Relaxed point defects in CuInMg2Se4 (I-42m)

Each is one defect in a periodic cell, named by the atoms that it adds and removes. Nearby atoms may have rearranged, and its site needn't be the most stable one. Unless it was free, the lattice is the bulk crystal's, which may come from another functional.

Mg in place of one Se atom (Cu6In6Mg13Se23, charge +1, atomic moments summing to 0.4 μB), loosely relaxed in r2SCAN+rVV10:
48
Lattice="2.9329 -8.7987 -5.8411 2.9329 8.7987 -5.8411 8.7987 -2.9329 5.8411" pbc="T T T"
Mg 5.925 -2.968 -8.651
Se 7.438 -1.441 -7.27
Se 4.421 -4.36 -7.175
Se 4.375 1.583 -7.237
Cu 3.021 -2.912 -5.858
Cu 8.813 -2.874 -5.856
In 5.895 0.045 -5.777
In 11.708 0.077 -5.764
Cu 2.964 2.965 -5.827
In 5.918 5.82 -5.781
In 5.749 -6.06 -5.502
Mg 3.478 -8.188 -5.203
Se 7.447 -4.274 -4.434
Se 13.316 -4.318 -4.368
Se 4.354 -1.507 -4.378
Se 10.204 -1.512 -4.394
Se 7.44 1.6 -4.372
Se 4.348 4.337 -4.378
Mg 5.84 -8.649 -2.905
Mg 3.042 -5.935 -2.907
Mg 8.843 -5.759 -2.925
Mg 5.954 -2.879 -2.925
Mg 11.755 -2.864 -2.877
Mg 8.821 0.045 -2.89
Mg 3.033 0.102 -2.91
Mg 5.882 2.955 -2.849
Se 10.405 -10.285 -1.366
Se 7.303 -7.177 -1.42
Se 4.529 -4.44 -1.444
Se 10.407 -4.442 -1.401
Se 7.299 -1.347 -1.385
Se 10.401 1.449 -1.421
Se 4.489 1.464 -1.367
Se 7.321 4.535 -1.411
Se 1.438 -1.299 -1.343
Cu 10.794 4.948 -0.882
Cu 5.9 -5.809 0.047
In 8.857 -2.894 -0.005
Cu 5.886 0.055 -0.003
In 8.767 2.894 0.008
Se 10.466 -7.273 1.434
Se 10.382 -1.361 1.437
Se 4.429 -1.289 1.431
Se 7.324 -4.417 1.48
Se 7.273 1.402 1.482
Mg 8.9 -5.864 2.898
Mg 5.856 -2.847 2.882
Mg 8.918 0.085 2.934

Mg in place of one Se atom (Cu6In6Mg13Se23, charge -1, atomic moments summing to 0.4 μB), loosely relaxed in r2SCAN+rVV10:
48
Lattice="2.9329 -8.7987 -5.8411 2.9329 8.7987 -5.8411 8.7987 -2.9329 5.8411" pbc="T T T"
Mg 6.078 -2.882 -8.779
Mg 5.734 2.576 -8.821
Se 4.47 -4.184 -7.278
Se 7.471 -1.293 -7.27
Se 4.245 1.492 -7.081
Cu 8.803 -2.855 -5.908
Cu 3.016 -2.925 -5.803
In 5.692 -6.074 -5.654
In 5.857 -0.032 -5.686
Cu 8.918 2.859 -5.671
Cu 2.991 3.089 -5.684
In 11.91 -0.04 -5.544
Mg 3.695 -8.23 -5.355
Se 7.462 -4.311 -4.523
Se 4.525 4.521 -4.517
Se 13.321 -4.248 -4.403
Se 4.353 -1.607 -4.261
Se 10.204 -1.572 -4.321
Se 7.424 1.543 -4.305
Mg 8.826 -5.79 -2.93
Mg 2.953 0.068 -2.895
Mg 5.85 3.06 -2.946
Mg 5.807 -3.246 -2.838
Mg 11.729 -2.946 -2.804
Mg 8.73 -0.058 -2.819
Mg 5.82 -8.124 -2.586
Se 4.963 -5.57 -2.014
Se 4.529 1.476 -1.499
Se 7.353 4.609 -1.473
Se 10.424 -10.183 -1.424
Se 7.13 -1.476 -1.385
Se 1.315 -1.278 -1.401
Se 10.35 1.392 -1.424
Se 10.34 -4.466 -1.328
Se 7.667 -7.208 -1.118
Cu 10.715 5.102 -0.923
In 3.513 -2.937 -0.354
In 8.775 -2.884 0.045
Cu 5.743 0.015 0.047
In 8.793 2.962 -0.033
Se 10.338 -1.332 1.448
Se 7.267 1.44 1.395
Se 7.138 -4.294 1.536
Se 10.496 -7.204 1.627
Se 4.161 -0.931 1.615
Mg 5.696 -2.528 2.848
Mg 8.748 -5.796 2.92
Mg 8.927 0.215 2.908

Mg in place of one Se atom (Cu6In6Mg13Se23, charge -3, atomic moments summing to 0.6 μB), loosely relaxed in r2SCAN+rVV10:
48
Lattice="2.9329 -8.7987 -5.8411 2.9329 8.7987 -5.8411 8.7987 -2.9329 5.8411" pbc="T T T"
Mg 5.938 -3.23 -8.866
Mg 5.842 -0.069 -8.695
Se 7.717 -1.663 -7.958
Se 4.188 1.54 -7.479
Se 4.42 -4.337 -7.167
Cu 8.686 -2.802 -6.026
In 5.78 -6.197 -5.617
In 5.848 -0.463 -5.582
Cu 3.694 -7.849 -5.121
Se 7.393 -4.208 -4.573
Se 10.077 -1.475 -4.565
Se 4.439 4.218 -4.593
Se 7.532 1.609 -4.381
Se 13.06 -4.537 -4.223
Se 3.853 -1.779 -3.934
Mg 5.828 -8.568 -3.553
Mg 2.92 -5.998 -3.232
Mg 8.686 -5.761 -3.02
Mg 5.817 -3.014 -2.953
Mg 11.466 -2.909 -2.997
Mg 8.859 0.084 -2.954
Mg 6.012 3.013 -3.017
Mg 2.845 0.104 -2.687
Se 7.121 -7.243 -1.66
Se 4.538 -4.756 -1.592
Se 4.623 1.506 -1.554
Se 7.322 -1.423 -1.526
Se 10.265 -4.505 -1.412
Se 10.412 1.45 -1.413
Se 7.339 4.569 -1.441
Se 10.576 -10.326 -1.166
Se 1.243 -1.002 -0.995
In 3.025 -2.934 -0.278
In 8.732 -8.713 -0.155
Cu 5.886 0.002 -0.142
In 8.696 2.844 -0.052
Cu 5.96 -5.878 0.01
Cu 11.699 -5.922 0.024
In 8.799 -2.901 0.029
Cu 11.736 -0.074 -0.017
Se 4.637 -1.434 1.308
Se 10.187 -7.214 1.45
Se 7.31 -4.443 1.492
Se 10.321 -1.343 1.471
Se 7.198 1.359 1.466
Mg 6.028 -2.79 3.013
Mg 8.818 0.075 3.037
Mg 8.951 -5.637 3.12

Mg in place of one Cu atom (Cu5In6Mg13Se24, charge +1), relaxed in r2SCAN+rVV10:
48
Lattice="2.9329 -8.7987 -5.8411 2.9329 8.7987 -5.8411 8.7987 -2.9329 5.8411" pbc="T T T"
Mg 5.875 -2.96 -8.734
Mg 8.828 -0.016 -8.722
Mg 5.846 2.962 -8.72
Se 4.314 -4.331 -7.259
Se 7.402 -1.54 -7.277
Se 4.327 1.535 -7.267
In 5.924 -5.819 -5.874
Cu 2.931 -2.922 -5.838
Cu 8.788 -2.927 -5.836
In 5.875 0.001 -5.839
In 11.686 0.047 -5.801
Cu 8.795 2.935 -5.829
In 5.899 5.822 -5.802
Se 4.393 -7.337 -4.358
Se 13.195 -4.39 -4.368
Se 7.417 -4.313 -4.402
Se 4.339 -1.547 -4.428
Se 10.188 -1.546 -4.416
Se 7.41 1.54 -4.414
Se 4.31 4.319 -4.418
Mg 2.972 0.015 -2.966
Mg 11.706 2.9 -2.96
Mg 8.756 5.85 -2.962
Mg 8.804 -5.86 -2.92
Mg 5.868 -2.923 -2.92
Mg 11.693 -2.917 -2.879
Mg 8.788 -0.009 -2.925
Mg 5.862 2.924 -2.937
Se 10.266 -10.268 -1.494
Se 1.455 -1.457 -1.492
Se 7.259 -7.239 -1.424
Se 4.487 -4.468 -1.423
Se 10.326 -4.477 -1.415
Se 7.26 -1.395 -1.428
Se 4.477 1.389 -1.433
Se 10.341 1.382 -1.435
Se 7.237 4.482 -1.44
In 8.745 2.891 -0.059
In 8.789 -2.933 0.001
Cu 5.872 -0.008 -0.009
Cu 11.724 -0.014 0.004
Se 10.354 -7.261 1.422
Se 7.252 -4.469 1.432
Se 4.461 -1.376 1.412
Se 10.334 -1.399 1.427
Se 7.241 1.396 1.417
Mg 8.819 0.035 2.875
Mg 8.795 -2.928 5.835

In in place of one Se atom (Cu6In7Mg12Se23, charge +1), relaxed in r2SCAN+rVV10:
48
Lattice="2.9329 -8.7987 -5.8411 2.9329 8.7987 -5.8411 8.7987 -2.9329 5.8411" pbc="T T T"
Mg 5.898 -3.115 -8.619
Mg 5.039 3.557 -7.869
Se 7.463 -1.412 -7.468
Se 4.267 1.294 -7.216
Se 4.49 -4.553 -7.043
Cu 8.77 -2.872 -5.985
Cu 2.986 2.899 -5.895
Cu 3.074 -3.02 -5.85
In 5.972 -0.108 -5.777
In 11.679 0.034 -5.835
Cu 8.774 2.955 -5.828
In 5.914 -6.264 -5.346
Se 7.506 -4.27 -4.463
Se 10.212 -1.603 -4.476
Se 4.375 4.307 -4.46
Se 13.238 -4.559 -4.366
Se 4.376 -1.586 -4.382
Se 7.455 1.514 -4.41
In 3.023 -7.336 -4.333
Mg 5.909 -8.515 -3.066
Mg 8.859 -5.809 -2.965
Mg 11.663 -3.078 -2.98
Mg 8.842 -0.063 -2.951
Mg 5.926 -3.004 -2.93
Mg 3.04 0.046 -2.923
Mg 5.879 2.886 -2.921
Se 10.421 1.377 -1.516
Se 7.291 4.445 -1.463
Se 10.339 -10.3 -1.444
Se 7.297 -7.163 -1.423
Se 10.402 -4.568 -1.362
Se 4.412 -4.454 -1.394
Se 1.452 -1.391 -1.445
Se 7.31 -1.43 -1.448
Se 4.525 1.4 -1.408
Cu 11.339 5.428 -0.308
Cu 5.939 -0.004 -0.06
In 8.756 2.807 -0.069
In 8.879 -2.921 -0.034
In 3.016 -2.824 0.127
Se 7.241 -4.392 1.375
Se 10.39 -1.387 1.426
Se 10.389 -7.282 1.464
Se 4.525 -1.269 1.466
Se 7.299 1.332 1.462
Mg 8.76 -5.756 2.832
Mg 5.851 -2.913 2.912
Mg 8.931 0.041 2.97

In in place of one Se atom (Cu6In7Mg12Se23, charge +3), loosely relaxed in r2SCAN+rVV10:
48
Lattice="2.9329 -8.7987 -5.8411 2.9329 8.7987 -5.8411 8.7987 -2.9329 5.8411" pbc="T T T"
In 6.505 0.657 -9.772
Mg 5.718 -3.103 -8.916
Mg 9.237 -0.465 -8.113
Mg 5.428 3.399 -8.137
Se 7.165 -1.612 -7.373
Se 4.297 1.325 -7.39
Se 4.269 -4.341 -7.204
In 6.275 -5.481 -6.135
Cu 8.719 -2.936 -5.985
Cu 2.965 -2.839 -5.817
In 5.809 -0.054 -5.74
Cu 8.835 2.952 -5.743
In 5.918 5.934 -5.678
Se 13.129 -4.412 -4.451
Se 10.129 -1.536 -4.545
Se 7.416 1.492 -4.468
Se 4.314 4.255 -4.506
Se 7.472 -4.227 -4.315
Se 4.28 -1.528 -4.318
Mg 11.514 -3.02 -3.022
Mg 8.79 -0.038 -2.959
Mg 5.885 2.883 -3.017
Mg 8.821 -5.916 -2.914
Mg 2.915 0.087 -2.896
Mg 5.831 -2.888 -2.848
Se 10.376 1.388 -1.545
Se 7.221 4.478 -1.528
Se 10.322 -10.259 -1.41
Se 10.306 -4.512 -1.4
Se 1.463 -1.379 -1.373
Se 7.276 -1.37 -1.41
Se 4.55 1.378 -1.39
Se 7.303 -7.208 -1.326
Se 4.522 -4.411 -1.281
Cu 11.361 5.526 -0.342
Cu 11.776 -0.042 -0.18
In 8.712 2.829 -0.181
In 8.818 -2.907 -0.004
In 8.862 -8.717 0.134
Cu 5.968 0.013 0.052
Se 7.298 -4.425 1.443
Se 10.408 -1.358 1.36
Se 10.456 -7.223 1.481
Se 4.496 -1.274 1.497
Se 7.32 1.401 1.452
Mg 8.837 -5.787 2.895
Mg 5.909 -2.916 2.899
Mg 8.861 -0.046 2.882

In in place of one Se atom (Cu6In7Mg12Se23, charge -1), relaxed in r2SCAN+rVV10:
48
Lattice="2.9329 -8.7987 -5.8411 2.9329 8.7987 -5.8411 8.7987 -2.9329 5.8411" pbc="T T T"
Mg 5.873 -2.842 -8.836
Mg 8.639 0.388 -8.376
Mg 6.081 2.757 -8.28
Se 4.408 -4.247 -7.354
Se 7.42 -1.545 -7.23
Se 4.24 1.465 -7.115
Cu 8.874 -2.94 -5.855
In 5.875 -5.974 -5.813
Cu 2.972 -3.043 -5.817
In 5.842 -0.095 -5.769
In 11.894 -0.081 -5.752
In 3.964 -7.591 -4.616
Se 13.214 -4.342 -4.564
Se 4.317 4.388 -4.466
Se 7.499 -4.3 -4.434
Se 4.32 -1.62 -4.354
Se 10.252 -1.572 -4.389
Se 7.445 1.495 -4.439
Mg 5.896 2.972 -3.035
Mg 8.836 -5.843 -2.936
Mg 5.933 -2.997 -2.93
Mg 11.782 -2.993 -2.912
Mg 8.792 -0.06 -2.916
Mg 2.981 0.045 -2.95
Se 10.23 -10.292 -1.663
Se 1.361 -1.433 -1.623
Se 4.585 1.42 -1.574
Se 10.328 1.391 -1.499
Se 7.266 4.513 -1.543
Se 10.39 -4.517 -1.375
Se 7.245 -1.416 -1.389
Se 7.465 -7.179 -1.226
Se 4.544 -4.33 -1.234
In 8.718 2.904 -0.074
In 8.823 -2.952 -0.001
In 2.864 -2.761 0.011
Cu 5.768 -0.024 -0.016
Cu 11.646 0.06 0.036
Cu 5.934 -5.834 0.088
Se 10.314 -1.38 1.441
Se 7.208 1.37 1.383
Se 7.297 -4.42 1.508
Se 4.183 -1.08 1.494
Se 10.633 -7.508 1.552
Mg 5.691 -2.791 2.732
Mg 8.882 -6.018 2.785
Mg 8.837 0.107 2.902
Cu 8.569 -3.071 5.437

In in place of one Se atom (Cu6In7Mg12Se23, charge -3), relaxed in r2SCAN+rVV10:
48
Lattice="2.9329 -8.7987 -5.8411 2.9329 8.7987 -5.8411 8.7987 -2.9329 5.8411" pbc="T T T"
Mg 5.996 -2.83 -8.773
Mg 8.853 0.145 -8.35
Mg 5.391 3.365 -8.363
Se 4.32 -4.254 -7.479
Se 7.521 -1.654 -7.08
Se 4.172 1.455 -7.103
In 5.363 -6.31 -5.987
In 5.961 0.014 -5.856
Cu 8.829 -3.189 -5.647
In 12.851 -0.606 -5.055
Se 7.196 -4.624 -4.534
Se 13.912 -3.899 -4.467
Se 4.393 -1.578 -4.525
Se 10.377 -1.659 -4.423
Se 7.48 1.527 -4.404
Se 4.32 4.313 -4.44
In 3.733 -7.526 -3.911
Mg 5.854 -3.084 -3.051
Mg 2.986 -0.007 -3.124
Mg 11.876 -3.123 -2.996
Mg 8.965 -0.06 -2.987
Mg 8.595 -6.057 -2.932
Mg 5.915 2.942 -2.937
Mg 11.495 3.086 -2.919
Se 10.377 -10.265 -1.657
Se 10.27 -4.54 -1.571
Se 7.246 -1.452 -1.609
Se 1.533 -1.44 -1.6
Se 4.431 1.388 -1.621
Se 7.272 4.496 -1.507
Se 10.236 1.495 -1.415
Se 4.454 -4.435 -1.333
Se 7.528 -7.408 -1.119
Cu 0.421 0.323 -0.525
Cu 11.76 -5.836 -0.156
Cu 5.75 -0.108 -0.234
Cu 5.964 -5.947 -0.094
In 8.774 -2.965 -0.127
Cu 11.598 0.095 -0.013
In 2.94 -2.852 0.089
In 8.769 3.152 0.414
Se 6.99 1.265 1.301
Se 7.115 -4.312 1.366
Se 10.242 -1.405 1.36
Se 4.315 -1.181 1.449
Se 10.295 -6.849 1.507
Mg 8.706 0.155 2.731
Mg 5.72 -2.775 2.88

In in place of one Se atom (Cu6In7Mg12Se23, charge +2, atomic moments summing to 0.6 μB), relaxed in r2SCAN+rVV10:
48
Lattice="2.9329 -8.7987 -5.8411 2.9329 8.7987 -5.8411 8.7987 -2.9329 5.8411" pbc="T T T"
Mg 5.897 -3.107 -8.769
Mg 8.916 -0.012 -8.573
Mg 4.858 3.782 -7.609
Se 4.418 1.313 -7.396
Se 7.404 -1.589 -7.346
Se 4.4 -4.415 -7.187
Cu 8.811 -2.999 -5.922
Cu 3 -3.01 -5.81
In 5.923 -0.119 -5.775
In 11.687 0.004 -5.799
Cu 8.715 2.967 -5.821
In 5.84 -6.005 -5.598
Se 10.197 -1.63 -4.465
Se 4.399 4.266 -4.549
Se 13.262 -4.492 -4.401
Se 7.465 -4.309 -4.403
Se 4.328 -1.582 -4.383
Se 7.422 1.492 -4.418
In 3.214 -7.166 -4.238
Mg 8.864 -5.871 -2.963
Mg 11.654 -3.095 -2.968
Mg 8.835 -0.067 -2.97
Mg 5.876 -2.979 -2.914
Mg 2.978 0.009 -2.913
Mg 5.855 2.861 -2.924
Se 10.481 1.354 -1.57
Se 7.28 -1.402 -1.465
Se 7.305 4.411 -1.486
Se 10.377 -10.268 -1.424
Se 7.292 -7.167 -1.37
Se 10.366 -4.569 -1.366
Se 4.383 -4.446 -1.402
Se 1.433 -1.446 -1.427
Se 4.452 1.393 -1.387
Cu 11.437 5.576 -0.22
In 8.836 -2.919 -0.069
Cu 11.781 -0.152 -0.12
Cu 5.952 0.048 -0.077
In 8.838 2.822 -0.104
In 3.091 -2.785 0.158
Se 7.225 -4.392 1.361
Se 10.395 -1.419 1.383
Se 7.336 1.365 1.406
Se 10.486 -7.423 1.508
Se 4.568 -1.214 1.497
Mg 8.786 -5.763 2.748
Mg 5.89 -2.91 2.947
Mg 8.916 0.026 2.893

In in place of one Se atom (Cu6In7Mg12Se23, charge -2, atomic moments summing to 0.5 μB), loosely relaxed in r2SCAN+rVV10:
48
Lattice="2.9329 -8.7987 -5.8411 2.9329 8.7987 -5.8411 8.7987 -2.9329 5.8411" pbc="T T T"
Mg 5.945 -2.824 -8.809
Mg 5.792 3.16 -8.498
Mg 8.839 0.081 -8.431
Se 4.317 -4.157 -7.433
Se 4.276 1.507 -7.175
Se 7.456 -1.637 -7.111
Cu 2.985 -2.864 -5.895
In 5.921 0.005 -5.817
In 5.478 -5.936 -5.742
Cu 8.897 -3.024 -5.681
In 12.988 -0.803 -5.094
Se 13.2 -4.401 -4.528
Se 10.42 -1.569 -4.461
Se 4.347 4.389 -4.463
Se 7.36 -4.389 -4.433
Se 4.346 -1.497 -4.408
Se 7.459 1.566 -4.422
In 3.891 -7.751 -4.253
Mg 8.922 -0.055 -3.057
Mg 5.907 -2.936 -2.969
Mg 2.958 0.087 -2.965
Mg 5.837 2.919 -2.961
Mg 8.619 -5.937 -2.853
Mg 11.714 -3.03 -2.87
Se 1.389 -1.356 -1.535
Se 7.274 -1.318 -1.507
Se 10.331 1.417 -1.495
Se 4.398 1.505 -1.474
Se 7.236 4.48 -1.5
Se 10.253 -4.49 -1.425
Se 4.551 -4.363 -1.312
Se 7.491 -7.418 -1.212
Cu 11.406 5.723 -0.395
Cu 5.989 -5.961 -0.122
Cu 5.78 0.038 -0.114
In 8.687 2.872 -0.068
In 8.76 -2.881 -0.041
In 2.924 -2.799 -0.01
Cu 11.698 0.06 0.001
Se 7.198 -4.407 1.371
Se 10.309 -1.346 1.385
Se 4.371 -1.235 1.422
Se 7.143 1.419 1.366
Se 10.442 -7.059 1.513
Mg 8.734 -5.8 2.836
Mg 5.734 -2.885 2.789
Mg 8.809 0.153 2.816
Se 7.342 -1.469 4.051

In in place of one Se atom (Cu6In7Mg12Se23, charge -4, atomic moments summing to 0.5 μB), relaxed in r2SCAN+rVV10:
48
Lattice="2.9329 -8.7987 -5.8411 2.9329 8.7987 -5.8411 8.7987 -2.9329 5.8411" pbc="T T T"
Se 5.19 -0.775 -10.2
Mg 5.941 -2.784 -8.82
Mg 5.465 3.352 -8.526
Mg 9.025 -0.034 -8.308
Se 4.303 -4.267 -7.538
Se 7.481 -1.701 -7.091
Se 4.176 1.547 -7.135
In 5.311 -6.331 -6.027
In 5.974 0.077 -5.934
In 5.891 5.918 -5.748
Cu 8.659 -3.287 -5.642
In 12.658 -0.527 -5.072
Se 4.429 -1.527 -4.579
Se 7.077 -4.724 -4.506
Se 10.08 -1.764 -4.393
Se 7.466 1.554 -4.41
Se 4.297 4.331 -4.429
In 4.003 -7.516 -3.758
Mg 5.81 -3.077 -3.071
Mg 11.841 -2.97 -3.053
Mg 2.958 -0.062 -3.129
Mg 8.885 -0.068 -2.966
Mg 8.585 -6.086 -2.915
Mg 5.889 2.943 -2.932
Mg 11.584 3.082 -2.877
Mg 8.73 5.91 -2.926
Se 10.283 -4.508 -1.638
Se 7.187 -1.472 -1.581
Se 4.403 1.368 -1.644
Se 1.521 -1.378 -1.483
Se 7.229 4.482 -1.481
Se 10.225 1.494 -1.442
Se 4.468 -4.454 -1.33
Se 7.61 -7.471 -1.057
Cu 0.482 0.468 -0.401
Cu 11.797 -5.769 -0.242
Cu 5.72 -0.1 -0.226
Cu 5.993 -5.985 -0.122
In 8.77 -2.989 -0.146
Cu 11.579 0.111 -0.009
In 8.816 3.192 0.457
Se 10.247 -1.427 1.338
Se 6.97 1.287 1.28
Se 7.169 -4.388 1.366
Se 10.433 -6.678 1.536
Se 4.419 -1.297 1.464
Mg 8.672 0.125 2.688
Se 7.494 -1.516 4.151

In in place of one Cu atom (Cu5In7Mg12Se24, charge +2), relaxed in r2SCAN+rVV10:
48
Lattice="2.9329 -8.7987 -5.8411 2.9329 8.7987 -5.8411 8.7987 -2.9329 5.8411" pbc="T T T"
In 5.864 0.005 -11.677
Mg 5.904 -2.979 -8.709
Mg 8.848 -0.055 -8.691
Mg 5.807 2.987 -8.688
Se 4.301 -4.315 -7.257
Se 7.391 -1.538 -7.262
Se 4.329 1.53 -7.256
In 5.967 -5.773 -5.927
Cu 2.93 -2.901 -5.834
Cu 8.772 -2.931 -5.835
In 5.87 0.002 -5.819
In 11.642 0.09 -5.754
Cu 8.788 2.925 -5.83
In 5.945 5.776 -5.753
Se 7.414 -4.305 -4.391
Se 10.174 -1.554 -4.424
Se 4.331 -1.549 -4.418
Se 7.413 1.539 -4.413
Se 4.3 4.307 -4.417
Se 4.43 -7.296 -4.329
Se 13.153 -4.426 -4.344
Mg 2.999 0.054 -2.991
Mg 11.669 2.885 -2.983
Mg 8.745 5.807 -2.984
Mg 8.808 -5.851 -2.924
Mg 5.867 -2.909 -2.916
Mg 11.665 -2.878 -2.852
Mg 8.781 -0.014 -2.93
Mg 5.864 2.915 -2.944
Se 10.238 -10.233 -1.517
Se 1.492 -1.488 -1.512
Se 7.255 -7.231 -1.44
Se 4.496 -4.473 -1.434
Se 10.333 -4.481 -1.424
Se 7.263 -1.394 -1.43
Se 4.494 1.381 -1.426
Se 10.346 1.367 -1.44
Se 7.22 4.486 -1.441
In 8.7 2.844 -0.118
In 8.792 -2.936 -0.018
Cu 5.892 -0.013 -0.008
Cu 11.724 -0.023 0
Se 10.361 -7.242 1.423
Se 7.254 -4.473 1.408
Se 4.483 -1.368 1.42
Se 10.335 -1.405 1.413
Se 7.239 1.389 1.429
Mg 8.862 0.054 2.845

In in place of one Cu atom (Cu5In7Mg12Se24, charge +1, atomic moments summing to 0.7 μB), relaxed in r2SCAN+rVV10:
48
Lattice="2.9329 -8.7987 -5.8411 2.9329 8.7987 -5.8411 8.7987 -2.9329 5.8411" pbc="T T T"
Mg 5.895 -2.99 -8.707
Mg 8.862 -0.022 -8.703
Mg 5.84 2.985 -8.7
Se 7.416 -1.538 -7.285
Se 4.33 1.539 -7.265
Se 4.323 -4.334 -7.238
In 5.961 -5.791 -5.863
In 5.886 -0.001 -5.853
Cu 2.932 -2.912 -5.836
Cu 8.803 -2.908 -5.842
In 11.651 0.102 -5.803
Cu 8.788 2.934 -5.784
In 5.935 5.77 -5.807
Se 7.451 -4.281 -4.396
Se 4.358 -1.547 -4.444
Se 10.2 -1.528 -4.421
Se 7.405 1.528 -4.4
Se 4.308 4.308 -4.422
Se 4.473 -7.263 -4.287
Se 13.081 -4.504 -4.261
Mg 3.011 0.033 -2.997
Mg 11.701 2.869 -2.975
Mg 8.727 5.851 -2.98
Mg 8.808 -5.856 -2.92
Mg 5.869 -2.924 -2.921
Mg 8.79 -0.017 -2.921
Mg 5.862 2.924 -2.937
Mg 11.662 -2.898 -2.849
Se 10.157 -10.134 -1.595
Se 1.578 -1.565 -1.588
Se 7.231 -7.193 -1.419
Se 4.525 -4.495 -1.422
Se 10.314 -4.476 -1.399
Se 7.259 -1.4 -1.428
Se 4.482 1.395 -1.432
Se 10.337 1.377 -1.429
Se 7.23 4.487 -1.443
In 8.695 2.854 -0.071
In 8.775 -2.94 0.01
Cu 5.858 -0.029 -0.025
Cu 11.72 -0.022 0.004
In 11.699 5.85 -0.032
Se 10.362 -7.266 1.411
Se 4.441 -1.383 1.394
Se 10.329 -1.402 1.429
Se 7.201 1.373 1.408
Se 7.251 -4.468 1.459
Mg 8.842 0.081 2.846

In in place of one Mg atom (Cu6In7Mg11Se24, charge -1), relaxed in r2SCAN+rVV10:
48
Lattice="2.9329 -8.7987 -5.8411 2.9329 8.7987 -5.8411 8.7987 -2.9329 5.8411" pbc="T T T"
Mg 5.882 -2.917 -8.781
Mg 8.676 0.041 -8.839
In 5.775 3.026 -8.654
Se 4.347 -4.304 -7.312
Se 7.397 -1.53 -7.281
Se 4.143 1.34 -7.021
In 5.91 -5.891 -5.936
Cu 8.805 -2.92 -5.847
In 5.819 -0.122 -5.743
Cu 2.879 2.927 -5.722
Cu 8.882 2.878 -5.712
Se 4.328 -7.432 -4.613
Se 7.399 -4.319 -4.469
Se 13.262 -4.31 -4.41
Se 10.199 -1.528 -4.441
Se 7.427 1.477 -4.405
Se 4.361 4.352 -4.409
Se 4.3 -1.687 -4.309
Mg 8.741 -5.872 -2.963
Mg 5.918 2.933 -2.971
Mg 5.967 -2.934 -2.854
Mg 11.696 -2.935 -2.915
Mg 2.955 -0.043 -2.895
Mg 8.869 0.014 -2.907
Se 10.306 -10.337 -1.458
Se 7.109 -7.212 -1.544
Se 10.278 -4.48 -1.489
Se 4.561 1.368 -1.501
Se 7.266 4.482 -1.45
Se 1.408 -1.445 -1.438
Se 7.347 -1.349 -1.403
Se 10.39 1.396 -1.392
Se 4.727 -4.332 -1.188
In 8.67 -8.773 -0.155
Cu 11.745 -5.826 -0.061
Cu 11.678 5.813 -0.06
In 2.994 -2.89 0.026
In 8.828 -2.947 0.026
Cu 5.882 -0.011 0.017
In 8.81 2.948 -0.017
Se 10.176 -7.157 1.145
Se 7.267 1.414 1.421
Se 7.315 -4.466 1.504
Se 10.311 -1.414 1.53
Se 4.475 -1.317 1.482
Mg 8.853 -5.918 2.9
Mg 5.862 -2.919 2.895
Mg 8.769 0.021 2.949
